Relaxed crystal structures

Sr2PbO4 (I4/mmm), relaxed in HSE06:
{"group": "I4/mmm", "cell": {"a": 4.229, "c": 12.579}, "sites": [["Sr", "4e", 0, 0, 0.3554], ["Pb", "2a", 0, 0, 0], ["O", "4c", 0, 0.5, 0], ["O", "4e", 0, 0, 0.1688]]}

Cd2GeO4 (I4/mmm), relaxed in HSE06:
{"group": "I4/mmm", "cell": {"a": 3.718, "c": 11.563}, "sites": [["Cd", "4e", 0, 0, 0.3504], ["Ge", "2a", 0, 0, 0], ["O", "4c", 0, 0.5, 0], ["O", "4e", 0, 0, 0.1628]]}

Cd2SiO4 (I4/mmm), relaxed in HSE06:
{"group": "I4/mmm", "cell": {"a": 3.523, "c": 11.744}, "sites": [["Cd", "4e", 0, 0, 0.3482], ["Si", "2a", 0, 0, 0], ["O", "4c", 0, 0.5, 0], ["O", "4e", 0, 0, 0.1561]]}

BeIn2O4 (I4/mmm), relaxed in HSE06:
{"group": "I4/mmm", "cell": {"a": 3.43, "c": 11.472}, "sites": [["In", "4e", 0, 0, 0.3623], ["Be", "2a", 0, 0, 0], ["O", "4c", 0, 0.5, 0], ["O", "4e", 0, 0, 0.1811]]}

Mg2SiO4 (I4/mmm), relaxed in HSE06:
{"group": "I4/mmm", "cell": {"a": 3.457, "c": 10.607}, "sites": [["Mg", "4e", 0, 0, 0.3501], ["Si", "2a", 0, 0, 0], ["O", "4c", 0, 0.5, 0], ["O", "4e", 0, 0, 0.1671]]}
